Relaxed structures from a DFT study of Ti on Hf's site in HfZrO4 (P-1)

They can include metastable forms and reference structures, such as a clean host or a free molecule. Learned potentials proposed many of the starting structures, and made any amorphous part.

A periodic cell (Hf11O48TiZr12), relaxed in r2SCAN:
72
Lattice="-6.0065 5.1987 -5.2178 -6.0416 -5.2094 -5.2139 -3.3502 0.0228 10.493" pbc="T T T"
O -8.543 -0.879 -7.035
Zr -10.271 0.225 -6.713
Hf -7.347 -2.385 -6.293
Hf -7.342 2.809 -6.296
O -9.06 1.729 -6.01
O -10.93 -1.279 -5.316
O -6.224 -3.889 -5.061
O -11.378 1.278 -5.068
O -6.249 1.283 -5.098
O -8.134 -1.727 -4.423
O -8.09 3.474 -4.406
Hf -9.835 -2.82 -4.115
Hf -9.796 2.385 -4.105
Zr -6.882 -0.262 -3.707
Zr -12.052 -0.219 -3.662
O -8.631 0.873 -3.404
O -5.306 -1.434 -2.771
O -10.468 -1.356 -2.697
O -5.315 3.839 -2.717
O -5.842 -3.882 -2.459
O -5.813 1.34 -2.481
O -10.948 1.361 -2.449
O -7.617 -0.889 -1.787
O -2.505 -0.884 -1.797
O -7.63 4.322 -1.774
O -12.772 -0.86 -1.74
Zr -9.35 0.225 -1.497
Zr -4.233 0.216 -1.51
Zr -14.505 0.242 -1.443
Hf -6.453 -2.403 -1.085
Hf -6.454 2.817 -1.071
O -8.186 -3.47 -0.766
O -8.174 1.743 -0.768
O -3.032 1.723 -0.79
O -10.03 -1.27 -0.078
O -4.898 -1.28 -0.113
O -5.364 1.282 0.136
O -10.5 1.287 0.162
O -12.364 -1.708 0.849
O -7.219 -1.732 0.825
O -7.211 3.48 0.83
Hf -8.935 -2.81 1.124
Hf -8.925 2.393 1.132
Zr -6.027 -0.223 1.539
Zr -0.874 -0.194 1.53
Zr -11.151 -0.215 1.558
O -7.755 0.886 1.831
O -2.617 0.893 1.819
O -12.923 0.958 1.823
O -7.759 -4.294 1.863
O -9.58 -1.346 2.529
O -4.439 -1.348 2.515
O -9.554 3.858 2.543
O -10.084 -3.845 2.791
O -10.069 1.367 2.777
O -4.931 1.365 2.759
O -6.747 -0.871 3.467
Zr -3.349 0.23 3.729
Zr -8.477 0.235 3.757
Hf -5.593 -2.383 4.181
Hf -5.561 2.831 4.169
O -7.315 -3.434 4.517
O -7.28 1.758 4.464
O -9.149 -1.247 5.139
O -4.049 -1.27 5.153
O -9.125 3.955 5.161
O -4.471 1.292 5.38
O -6.398 -1.754 6.09
Ti -7.965 -2.843 6.355
Hf -8.036 2.407 6.363
Zr -5.146 -0.214 6.79
O -6.86 0.897 7.061

A periodic cell (Hf11O48TiZr12, charge +2), relaxed in r2SCAN:
72
Lattice="-6.0065 5.1987 -5.2178 -6.0416 -5.2094 -5.2139 -3.3502 0.0228 10.493" pbc="T T T"
O -8.592 -0.793 -7.128
Zr -10.326 0.147 -6.587
Hf -7.399 -2.38 -6.326
Hf -7.384 2.786 -6.292
O -9.094 1.715 -6.039
O -10.954 -1.289 -5.258
O -6.243 -3.848 -5.123
O -6.258 1.265 -5.111
O -11.402 1.274 -5.03
O -8.162 -1.659 -4.485
O -8.108 3.494 -4.413
Hf -9.83 -2.812 -4.085
Ti -4.814 -2.607 -4.127
Hf -9.813 2.407 -4.104
Zr -6.944 -0.201 -3.702
Zr -12.073 -0.216 -3.593
O -8.643 0.907 -3.39
O -5.347 -1.362 -2.758
O -10.484 -1.345 -2.671
O -5.279 3.873 -2.7
O -5.615 -3.829 -2.519
O -5.828 1.367 -2.474
O -10.936 1.378 -2.42
O -7.646 -0.92 -1.809
O -2.526 -0.886 -1.795
O -7.602 4.329 -1.805
O -12.838 -0.947 -1.748
Zr -9.345 0.226 -1.483
Zr -4.239 0.243 -1.49
Zr -14.591 0.157 -1.45
Hf -6.453 -2.39 -1.055
Hf -6.472 2.817 -1.054
O -3.051 1.757 -0.788
O -8.113 -3.534 -0.695
O -8.154 1.731 -0.738
O -13.095 1.447 -0.454
O -10.011 -1.283 -0.07
O -4.905 -1.279 -0.107
O -10.458 1.285 0.167
O -5.356 1.292 0.162
O -7.239 -1.689 0.794
O -7.258 3.551 0.816
O -12.336 -1.743 0.857
O -13.071 0.945 0.946
Hf -8.918 -2.825 1.147
Hf -8.908 2.394 1.153
Zr -11.082 -0.25 1.494
Zr -0.857 -0.193 1.522
Zr -6.025 -0.228 1.554
O -7.725 0.915 1.884
O -2.544 0.967 1.857
O -7.69 -4.165 2.059
O -9.593 -1.358 2.541
O -4.429 -1.334 2.533
O -9.569 3.867 2.558
O -10.115 -3.861 2.781
O -10.086 1.355 2.763
O -4.903 1.351 2.772
O -6.801 -0.987 3.453
Zr -3.318 0.242 3.736
Zr -8.471 0.243 3.755
Hf -5.51 -2.354 4.189
Hf -5.564 2.804 4.18
O -7.256 1.698 4.502
O -9.12 -1.3 5.165
O -4.059 -1.277 5.165
O -9.147 3.922 5.185
O -4.434 1.282 5.386
O -6.47 -1.733 6.08
Hf -8.035 2.408 6.374
Zr -5.181 -0.201 6.798
O -6.874 0.903 7.091

A periodic cell (Hf11O48TiZr12, charge -2, atomic moments summing to 1.7 μB), relaxed in r2SCAN:
72
Lattice="-6.0065 5.1987 -5.2178 -6.0416 -5.2094 -5.2139 -3.3502 0.0228 10.493" pbc="T T T"
O -8.516 -0.877 -6.998
Zr -10.24 0.263 -6.764
Hf -7.337 -2.404 -6.293
Hf -7.328 2.826 -6.286
O -9.037 1.751 -5.991
O -10.934 -1.266 -5.321
O -6.371 -3.941 -5.168
O -11.363 1.297 -5.064
O -6.246 1.282 -5.089
O -8.134 -1.742 -4.408
O -8.067 3.468 -4.385
Hf -9.833 -2.817 -4.136
Hf -9.778 2.387 -4.093
Zr -6.869 -0.283 -3.688
Zr -12.044 -0.211 -3.673
O -8.625 0.867 -3.392
O -10.466 -1.358 -2.709
O -5.304 3.841 -2.717
O -5.326 -1.321 -2.64
O -5.827 1.368 -2.477
O -5.917 -3.896 -2.435
O -10.943 1.353 -2.448
O -12.763 -0.869 -1.753
O -7.659 -0.909 -1.775
O -2.48 -0.853 -1.77
O -7.63 4.319 -1.776
Zr -9.358 0.225 -1.487
Zr -4.25 0.203 -1.51
Zr -14.504 0.265 -1.445
Hf -6.443 -2.393 -1.073
Hf -6.445 2.834 -1.074
O -8.191 -3.466 -0.774
O -8.161 1.736 -0.77
O -3.069 1.767 -0.824
O -10.034 -1.278 -0.091
O -4.882 -1.275 -0.064
O -5.375 1.275 0.133
O -10.479 1.283 0.163
O -7.223 -1.731 0.832
O -7.199 3.472 0.839
O -12.336 -1.768 0.861
Hf -8.954 -2.808 1.115
Hf -8.922 2.393 1.13
Zr -0.843 -0.162 1.516
Zr -11.199 -0.196 1.583
Zr -6.025 -0.227 1.551
O -7.767 -4.313 1.823
O -7.752 0.883 1.829
O -2.643 0.877 1.8
O -12.89 0.84 1.852
O -4.44 -1.354 2.532
O -9.558 -1.346 2.532
O -9.541 3.855 2.544
O -10.079 -3.823 2.744
O -10.052 1.375 2.79
O -4.938 1.364 2.751
O -6.745 -0.861 3.465
Zr -3.34 0.228 3.723
Zr -8.491 0.224 3.765
Hf -5.614 -2.385 4.224
Hf -5.566 2.826 4.167
O -7.304 -3.462 4.444
O -7.287 1.756 4.451
O -3.98 -1.272 5.139
O -9.167 -1.225 5.14
O -9.096 3.941 5.163
O -4.475 1.279 5.354
O -6.306 -1.722 6.079
Ti -8.081 -2.815 6.337
Hf -8.031 2.403 6.367
Zr -5.15 -0.239 6.771
O -6.882 0.878 7.057

A periodic cell (Hf11O48TiZr12, charge -1, atomic moments summing to 0.9 μB), relaxed in r2SCAN:
72
Lattice="-6.0065 5.1987 -5.2178 -6.0416 -5.2094 -5.2139 -3.3502 0.0228 10.493" pbc="T T T"
O -8.533 -0.883 -7.01
Zr -10.255 0.239 -6.735
Hf -7.343 -2.404 -6.289
Hf -7.339 2.815 -6.29
O -9.052 1.739 -5.994
O -10.931 -1.278 -5.317
O -6.313 -3.939 -5.133
O -11.373 1.285 -5.067
O -6.249 1.275 -5.092
O -8.127 -1.738 -4.407
O -8.081 3.472 -4.393
Hf -9.835 -2.821 -4.125
Hf -9.791 2.384 -4.098
Zr -6.88 -0.272 -3.693
Zr -12.05 -0.214 -3.669
O -8.629 0.871 -3.395
O -10.469 -1.356 -2.703
O -5.32 -1.369 -2.7
O -5.31 3.839 -2.721
O -5.862 -3.88 -2.458
O -5.822 1.352 -2.477
O -10.947 1.356 -2.446
O -7.643 -0.899 -1.779
O -2.492 -0.87 -1.784
O -7.624 4.323 -1.774
O -12.769 -0.859 -1.744
Zr -9.358 0.224 -1.487
Zr -4.243 0.205 -1.511
Zr -14.511 0.252 -1.45
Hf -6.449 -2.397 -1.08
Hf -6.45 2.823 -1.07
O -8.187 -3.469 -0.771
O -8.166 1.737 -0.769
O -3.052 1.743 -0.805
O -10.037 -1.275 -0.085
O -4.891 -1.28 -0.087
O -5.369 1.276 0.135
O -10.488 1.285 0.163
O -7.224 -1.729 0.826
O -7.203 3.474 0.838
O -12.354 -1.734 0.855
Hf -8.947 -2.805 1.119
Hf -8.922 2.393 1.129
Zr -6.028 -0.227 1.543
Zr -0.863 -0.183 1.522
Zr -11.191 -0.198 1.573
O -7.765 -4.303 1.843
O -7.753 0.886 1.833
O -2.626 0.883 1.809
O -12.887 0.909 1.87
O -4.441 -1.351 2.525
O -9.576 -1.339 2.531
O -9.548 3.859 2.543
O -10.078 -3.827 2.762
O -10.055 1.372 2.787
O -4.932 1.365 2.753
O -6.749 -0.87 3.458
Zr -3.339 0.229 3.727
Zr -8.483 0.225 3.761
Hf -5.596 -2.376 4.205
Hf -5.565 2.83 4.168
O -7.323 -3.437 4.481
O -7.283 1.753 4.458
O -3.993 -1.27 5.139
O -9.156 -1.247 5.143
O -9.11 3.944 5.162
O -4.474 1.287 5.364
O -6.32 -1.717 6.07
Ti -8.024 -2.818 6.318
Hf -8.034 2.4 6.364
Zr -5.15 -0.23 6.772
O -6.867 0.895 7.068

A periodic cell (Hf11O48TiZr12, charge +2), relaxed in r2SCAN:
72
Lattice="-6.0065 5.1987 -5.2178 -6.0416 -5.2094 -5.2139 -3.3502 0.0228 10.493" pbc="T T T"
O -8.569 -0.905 -7.074
Zr -10.293 0.194 -6.757
Hf -7.341 -2.388 -6.345
Hf -7.389 2.756 -6.333
O -9.08 1.694 -6.044
O -10.918 -1.316 -5.347
O -6.011 -3.901 -5.133
O -11.377 1.24 -5.088
O -6.275 1.253 -5.137
O -8.118 -1.746 -4.489
O -8.138 3.504 -4.477
Hf -9.807 -2.849 -4.154
Hf -9.798 2.37 -4.15
Ti -4.766 -2.784 -4.008
Zr -11.945 -0.281 -3.699
Zr -6.912 -0.264 -3.743
O -8.609 0.872 -3.426
O -5.315 -1.44 -2.756
O -10.463 -1.373 -2.732
O -5.339 3.825 -2.749
O -5.878 -3.873 -2.471
O -10.895 1.331 -2.505
O -5.809 1.314 -2.494
O -2.544 -0.967 -1.925
O -7.658 -0.969 -1.842
O -12.787 -0.85 -1.778
O -7.66 4.268 -1.846
Zr -14.612 0.06 -1.488
Zr -9.332 0.207 -1.515
Zr -4.23 0.195 -1.523
Hf -6.459 2.805 -1.097
Hf -6.494 -2.425 -1.038
O -2.962 1.635 -0.803
O -8.161 1.71 -0.772
O -8.137 -3.61 -0.606
O -10.048 -1.287 -0.099
O -4.929 -1.301 -0.133
O -10.543 1.289 0.086
O -5.344 1.284 0.11
O -12.383 -1.735 0.825
O -7.288 -1.672 0.799
O -7.266 3.579 0.786
Hf -9.033 -2.729 1.097
Hf -8.941 2.375 1.079
Zr -11.223 -0.184 1.519
Zr -6.045 -0.198 1.508
Zr -0.889 -0.221 1.515
O -12.989 0.934 1.748
O -7.754 0.924 1.818
O -2.563 0.935 1.855
O -7.544 -4.029 2.056
O -4.446 -1.366 2.485
O -9.62 -1.322 2.518
O -9.556 3.87 2.483
O -10.084 -3.902 2.701
O -10.089 1.368 2.719
O -4.904 1.359 2.727
O -7.443 -3.382 3.405
O -6.706 -0.798 3.452
Zr -8.481 0.223 3.73
Zr -3.346 0.225 3.717
Hf -5.539 -2.372 4.032
Hf -5.596 2.802 4.147
O -7.319 1.773 4.427
O -9.133 -1.288 5.136
O -4.102 -1.28 5.109
O -9.172 3.905 5.144
O -4.509 1.293 5.342
O -6.544 -1.924 5.876
Hf -8.056 2.38 6.332
Zr -5.214 -0.246 6.703
O -6.903 0.832 7.001

A periodic cell (Hf23O96TiZr24), relaxed in r2SCAN:
144
Lattice="4.2063 -10.4216 -5.2528 -4.2767 -10.3946 5.2606 -6.9153 -0.0147 -10.4522" pbc="T T T"
Zr -3.584 -10.633 -14.181
O -2.512 -9.104 -12.956
O -4.321 -11.303 -12.262
O -4.278 -6.102 -12.273
Zr -0.943 -10.197 -11.992
Hf -3.159 -12.816 -11.557
Hf -3.126 -7.626 -11.578
O -4.875 -13.891 -11.264
O -4.858 -8.686 -11.269
O -6.737 -16.892 -10.576
O -6.718 -11.701 -10.564
O -1.59 -11.701 -10.588
O -6.695 -6.497 -10.575
O -6.683 -1.286 -10.57
O -2.046 -9.149 -10.35
O -3.907 -12.165 -9.653
O -3.887 -6.961 -9.661
O -3.991 -17.393 -9.637
Ti -5.564 -18.478 -9.374
Hf -5.629 -13.238 -9.368
Hf -5.606 -8.029 -9.371
Hf -0.475 -8.039 -9.387
Hf -5.595 -2.829 -9.368
Zr -2.7 -5.444 -8.953
Zr -7.826 -15.879 -8.94
Zr -2.743 -15.857 -8.939
Zr -7.846 -10.637 -8.922
Zr -2.713 -10.648 -8.941
Zr -7.825 -5.435 -8.933
O -4.459 -14.757 -8.664
O 0.692 -9.551 -8.679
O -4.447 -9.549 -8.658
O -4.427 -4.339 -8.663
O -6.244 -17.05 -7.997
O -1.131 -11.786 -7.969
O -6.243 -6.568 -7.954
O -1.115 -6.575 -7.977
O -6.217 -1.368 -7.955
O -6.265 -11.78 -7.949
O -6.756 -14.278 -7.714
O -1.642 -14.279 -7.74
O -6.754 -9.057 -7.708
O -1.614 -9.066 -7.733
O -6.731 -3.857 -7.718
O -3.447 -16.499 -7.025
O -8.56 -11.278 -6.994
O -3.437 -11.295 -7.021
O 1.7 -11.305 -7.05
O -8.545 -6.088 -7.007
O -3.423 -6.091 -7.027
Zr -0.025 -10.198 -6.758
Zr -5.182 -15.411 -6.745
Zr -5.167 -10.193 -6.739
Zr -5.152 -4.992 -6.743
Hf -2.283 -18.015 -6.314
Hf -7.396 -12.805 -6.302
Hf -2.267 -12.813 -6.318
Hf -7.395 -7.601 -6.297
Hf -2.25 -7.603 -6.322
O -4.002 -19.092 -6.027
O -9.113 -13.873 -6.01
O -3.99 -13.89 -6.031
O -9.112 -8.657 -5.961
O -3.976 -8.673 -6.031
O 1.179 -8.695 -6.042
O -3.957 -3.468 -6.04
O -0.712 -16.903 -5.351
O -0.681 -6.494 -5.355
O -5.844 -16.9 -5.341
O -5.831 -11.689 -5.326
O -0.696 -11.698 -5.35
O -5.85 -6.495 -5.322
O -6.311 -14.339 -5.1
O -1.171 -14.343 -5.121
O -6.3 -9.135 -5.094
O -1.158 -9.138 -5.12
O -6.274 -3.935 -5.101
O -1.141 -3.932 -5.125
O -3.035 -17.357 -4.42
O -3.02 -12.158 -4.42
O 2.124 -12.155 -4.44
O -8.157 -12.132 -4.402
O -3.006 -6.947 -4.423
O 2.127 -6.949 -4.445
O -2.989 -1.74 -4.434
Hf 0.406 -13.23 -4.151
Hf 0.417 -8.031 -4.155
Hf -4.738 -13.233 -4.13
Hf -4.721 -8.025 -4.129
Hf -4.706 -2.821 -4.137
Zr -1.835 -15.842 -3.707
Zr -6.952 -10.631 -3.698
Zr -1.822 -10.639 -3.711
Zr -1.803 -5.431 -3.714
O -3.569 -14.743 -3.424
O 1.568 -14.747 -3.447
O -8.717 -9.462 -3.433
O -3.555 -9.538 -3.426
O 1.587 -9.538 -3.443
O -3.535 -4.331 -3.429
O -0.251 -16.975 -2.738
O -5.381 -11.759 -2.723
O -0.236 -11.769 -2.736
O -5.356 -6.566 -2.718
O -0.216 -6.566 -2.74
O -0.751 -19.471 -2.479
O -5.875 -14.253 -2.478
O -0.739 -14.261 -2.498
O -5.863 -9.055 -2.479
O -0.724 -9.058 -2.5
O -0.696 -3.856 -2.505
O -2.555 -16.493 -1.787
O -7.69 -11.266 -1.797
O -2.543 -11.286 -1.79
O -2.524 -6.082 -1.794
Zr -4.286 -15.39 -1.503
Zr 0.843 -15.398 -1.517
Zr -4.271 -10.186 -1.503
Zr 0.864 -10.19 -1.524
Zr -4.254 -4.983 -1.507
Zr 0.898 -4.988 -1.541
Hf -1.367 -17.999 -1.062
Hf -6.515 -12.787 -1.069
Hf -1.371 -12.799 -1.083
Hf -1.353 -7.594 -1.087
Hf -1.335 -2.392 -1.085
O -3.093 -13.87 -0.795
O -3.073 -8.672 -0.791
O -3.057 -3.464 -0.801
O -4.94 -11.684 -0.098
O -0.281 -14.326 0.117
O -5.393 -9.124 0.143
O -0.263 -9.127 0.119
O -0.239 -3.923 0.111
O -0.243 -19.503 0.158
O -2.126 -12.137 0.819
O -2.103 -6.94 0.813
Hf -3.838 -13.225 1.11
Hf -3.823 -8.012 1.11
Zr -6.06 -10.627 1.549
O -2.662 -14.736 1.806
O -2.647 -9.508 1.837
O -4.473 -11.756 2.525
Zr -3.379 -10.168 3.755

A periodic cell (Hf23O96TiZr24, charge +2), relaxed in r2SCAN:
144
Lattice="4.2063 -10.4216 -5.2528 -4.2767 -10.3946 5.2606 -6.9153 -0.0147 -10.4522" pbc="T T T"
Zr -3.576 -10.625 -14.193
O -2.291 -9.051 -13.024
O -4.285 -11.276 -12.264
O -4.304 -6.096 -12.27
Zr -0.991 -10.271 -11.883
Hf -3.139 -7.608 -11.56
Hf -3.184 -12.832 -11.548
O -4.879 -13.909 -11.258
O -4.832 -8.696 -11.261
O -6.701 -16.943 -10.55
O -6.724 -11.708 -10.562
O -1.618 -11.71 -10.553
O -6.7 -6.503 -10.56
O -6.71 -1.306 -10.562
O -2.073 -9.154 -10.338
O -3.929 -12.165 -9.651
O -3.888 -6.952 -9.669
O -4.057 -17.376 -9.634
Ti -5.756 -18.219 -9.362
Hf -5.649 -13.228 -9.363
Hf -5.605 -8.026 -9.368
Hf -0.493 -8.025 -9.394
Hf -5.594 -2.832 -9.365
Zr -2.7 -5.433 -8.95
Zr -7.907 -15.818 -8.929
Zr -2.759 -15.836 -8.916
Zr -2.734 -10.653 -8.913
Zr -7.854 -10.629 -8.903
Zr -7.83 -5.448 -8.926
O 0.669 -9.542 -8.694
O -4.429 -4.333 -8.653
O -4.472 -14.74 -8.65
O -4.449 -9.541 -8.65
O -6.299 -16.98 -7.991
O -1.136 -11.794 -7.957
O -1.122 -6.57 -7.983
O -6.194 -1.342 -7.951
O -6.285 -11.758 -7.945
O -6.237 -6.556 -7.934
O -6.774 -14.262 -7.717
O -1.649 -14.291 -7.728
O -1.622 -9.064 -7.73
O -6.744 -9.035 -7.688
O -6.74 -3.851 -7.709
O 1.68 -11.318 -7.07
O -3.469 -16.5 -7.026
O -8.621 -11.339 -7.027
O -3.438 -11.299 -7.013
O -8.602 -6.204 -7.012
O -3.423 -6.077 -7.024
Zr -0.043 -10.201 -6.76
Zr -5.182 -15.377 -6.73
Zr -5.147 -10.18 -6.742
Zr -5.138 -4.968 -6.743
Hf -2.301 -18.022 -6.32
Hf -7.419 -12.813 -6.306
Hf -2.255 -12.814 -6.306
Hf -7.306 -7.567 -6.285
Hf -2.243 -7.592 -6.322
O -4.036 -19.1 -6.089
O -3.974 -3.43 -6.053
O -9.123 -13.889 -5.991
O -3.983 -13.885 -6.023
O -3.965 -8.659 -6.028
O 1.169 -8.699 -6.045
O -8.886 -8.966 -5.708
O -5.856 -16.898 -5.352
O -0.677 -6.478 -5.351
O -0.722 -16.906 -5.343
O -5.822 -11.691 -5.337
O -0.693 -11.695 -5.341
O -5.865 -6.483 -5.31
O -6.307 -14.334 -5.099
O -1.176 -14.342 -5.112
O -6.251 -9.125 -5.095
O -1.155 -9.129 -5.114
O -6.273 -3.928 -5.089
O -1.169 -3.902 -5.135
O 2.128 -6.93 -4.464
O -3.034 -1.694 -4.486
O -3.053 -17.366 -4.433
O -8.14 -12.149 -4.408
O -3.022 -12.147 -4.421
O 2.114 -12.131 -4.43
O -3.005 -6.925 -4.429
O -8.859 -9.47 -4.32
Hf -4.724 -13.243 -4.13
Hf 0.397 -13.227 -4.137
Hf -4.694 -8.014 -4.114
Hf 0.413 -8.023 -4.147
Hf -4.708 -2.831 -4.118
Zr -6.873 -10.663 -3.77
Zr -1.85 -15.846 -3.709
Zr -1.817 -10.636 -3.709
Zr -1.801 -5.42 -3.714
O -3.574 -14.744 -3.421
O 1.582 -14.734 -3.41
O -3.545 -9.515 -3.405
O 1.633 -9.496 -3.424
O -3.531 -4.313 -3.418
O -0.266 -16.978 -2.72
O -5.388 -11.757 -2.736
O -0.23 -11.76 -2.727
O -5.37 -6.568 -2.711
O -0.218 -6.557 -2.734
O -0.781 -19.484 -2.502
O -0.74 -14.257 -2.499
O -5.882 -14.239 -2.48
O -5.887 -9.066 -2.496
O -0.705 -9.058 -2.497
O -0.716 -3.84 -2.502
O -7.739 -11.191 -1.899
O -2.572 -16.489 -1.793
O -2.561 -11.298 -1.811
O -2.541 -6.104 -1.809
Zr -4.299 -15.378 -1.499
Zr 0.835 -15.391 -1.533
Zr -4.27 -10.177 -1.499
Zr 0.869 -10.188 -1.519
Zr -4.261 -4.996 -1.498
Zr 0.864 -4.981 -1.519
Hf -1.414 -18.014 -1.086
Hf -6.54 -12.762 -1.092
Hf -1.382 -12.784 -1.085
Hf -1.355 -7.593 -1.081
Hf -1.372 -2.404 -1.075
O -3.094 -13.873 -0.78
O -3.062 -3.482 -0.772
O -3.045 -8.717 -0.738
O -4.969 -11.672 -0.111
O -0.252 -19.472 0.097
O -0.294 -14.344 0.11
O -5.398 -9.116 0.133
O -0.25 -9.127 0.128
O -0.254 -3.932 0.121
O -2.169 -12.075 0.794
O -2.13 -6.901 0.786
Hf -3.864 -13.205 1.091
Hf -3.829 -8.001 1.115
Zr -6.097 -10.61 1.53
O -2.686 -14.697 1.825
O -2.586 -9.382 1.991
O -4.485 -11.736 2.518
Zr -3.459 -10.25 3.724

A periodic cell (Hf23O96TiZr24, charge -2, atomic moments summing to 1.7 μB), relaxed in r2SCAN:
144
Lattice="4.2063 -10.4216 -5.2528 -4.2767 -10.3946 5.2606 -6.9153 -0.0147 -10.4522" pbc="T T T"
Zr -3.557 -10.603 -14.187
O -2.582 -9.118 -12.931
O -4.333 -11.308 -12.259
O -4.334 -6.129 -12.265
Zr -0.91 -10.163 -12.035
Hf -3.149 -12.799 -11.556
Hf -3.115 -7.613 -11.57
O -4.868 -13.883 -11.256
O -4.861 -8.679 -11.256
O -6.77 -16.857 -10.582
O -6.717 -11.686 -10.559
O -1.58 -11.695 -10.586
O -6.703 -6.494 -10.562
O -6.659 -1.301 -10.561
O -2.032 -9.129 -10.344
O -3.903 -17.349 -9.652
O -3.887 -6.954 -9.652
O -3.904 -12.153 -9.649
Ti -5.685 -18.452 -9.379
Hf -5.626 -13.233 -9.356
Hf -5.608 -8.025 -9.358
Hf -0.467 -8.032 -9.378
Hf -5.59 -2.826 -9.362
Zr -2.751 -15.876 -8.953
Zr -2.701 -10.637 -8.953
Zr -7.82 -15.889 -8.915
Zr -7.844 -10.631 -8.909
Zr -7.825 -5.438 -8.917
Zr -2.692 -5.445 -8.941
O 0.695 -9.553 -8.676
O -4.434 -9.537 -8.656
O -4.425 -4.349 -8.656
O -4.461 -14.737 -8.649
O -1.124 -11.767 -7.97
O -1.103 -6.572 -7.958
O -6.279 -16.929 -7.871
O -6.249 -11.762 -7.947
O -6.245 -6.566 -7.944
O -6.217 -1.372 -7.948
O -6.766 -14.246 -7.704
O -1.62 -14.25 -7.727
O -6.743 -9.057 -7.706
O -1.61 -9.06 -7.729
O -6.731 -3.856 -7.712
O -3.432 -16.476 -7.002
O -8.563 -11.293 -6.999
O -3.425 -11.282 -7.022
O 1.706 -11.29 -7.039
O -8.554 -6.08 -7.007
O -3.411 -6.09 -7.018
Zr -0.024 -10.19 -6.754
Zr -5.191 -15.408 -6.737
Zr -5.166 -10.186 -6.732
Zr -5.152 -4.993 -6.735
Hf -2.278 -18 -6.315
Hf -7.397 -12.796 -6.294
Hf -2.267 -12.802 -6.314
Hf -7.421 -7.6 -6.251
Hf -2.242 -7.599 -6.312
O 1.14 -8.656 -6.063
O -3.979 -19.073 -6.003
O -9.113 -13.884 -6.003
O -3.982 -13.865 -6.023
O -9.104 -8.686 -6.029
O -3.957 -8.676 -6.025
O -3.943 -3.477 -6.027
O -5.828 -16.896 -5.297
O -0.707 -16.892 -5.345
O -5.824 -11.691 -5.332
O -0.691 -11.689 -5.346
O -5.779 -6.488 -5.331
O -0.684 -6.484 -5.346
O -6.303 -14.342 -5.09
O -1.165 -14.333 -5.109
O -6.279 -9.133 -5.094
O -1.163 -9.136 -5.112
O -6.27 -3.93 -5.099
O -1.127 -3.93 -5.112
O -3.021 -17.352 -4.404
O -8.134 -12.178 -4.386
O -3.013 -12.146 -4.41
O 2.13 -12.145 -4.437
O -2.994 -6.949 -4.409
O 2.109 -6.944 -4.447
O -2.973 -1.751 -4.409
Hf 0.417 -8.024 -4.151
Hf -4.74 -13.216 -4.127
Hf 0.418 -13.216 -4.144
Hf -4.724 -8.02 -4.127
Hf -4.708 -2.811 -4.135
Zr -1.833 -15.832 -3.696
Zr -6.988 -10.613 -3.669
Zr -1.816 -10.633 -3.701
Zr -1.801 -5.426 -3.706
O -3.567 -14.729 -3.419
O 1.567 -14.738 -3.443
O -8.67 -9.576 -3.384
O -3.547 -9.534 -3.421
O 1.569 -9.539 -3.447
O -3.532 -4.328 -3.425
O -0.249 -16.966 -2.736
O -5.353 -11.768 -2.7
O -0.235 -11.766 -2.727
O -5.339 -6.555 -2.711
O -0.228 -6.566 -2.731
O -0.763 -19.452 -2.522
O -5.871 -14.257 -2.47
O -0.738 -14.252 -2.489
O -0.73 -9.053 -2.49
O -5.844 -9.041 -2.471
O -0.706 -3.85 -2.493
O -2.56 -16.477 -1.788
O -2.535 -11.278 -1.779
O -2.525 -6.072 -1.783
O -7.659 -11.285 -1.744
Zr -4.277 -15.387 -1.495
Zr 0.84 -15.385 -1.501
Zr -4.275 -10.187 -1.502
Zr 0.877 -10.179 -1.522
Zr -4.259 -4.968 -1.503
Zr 0.89 -4.984 -1.53
Hf -1.367 -18.003 -1.063
Hf -6.499 -12.789 -1.055
Hf -1.362 -12.794 -1.069
Hf -1.353 -7.59 -1.078
Hf -1.325 -2.376 -1.07
O -3.089 -13.862 -0.787
O -3.077 -8.661 -0.795
O -3.052 -3.454 -0.795
O -4.929 -11.681 -0.081
O -0.409 -19.547 0.051
O -0.279 -14.311 0.134
O -5.393 -9.123 0.134
O -0.268 -9.119 0.126
O -0.246 -3.924 0.121
O -2.12 -12.137 0.826
O -2.108 -6.937 0.819
Hf -3.829 -13.225 1.124
Hf -3.829 -8.013 1.11
Zr -6.052 -10.621 1.553
O -2.665 -14.734 1.82
O -2.66 -9.524 1.809
O -4.478 -11.759 2.53
Zr -3.381 -10.145 3.762
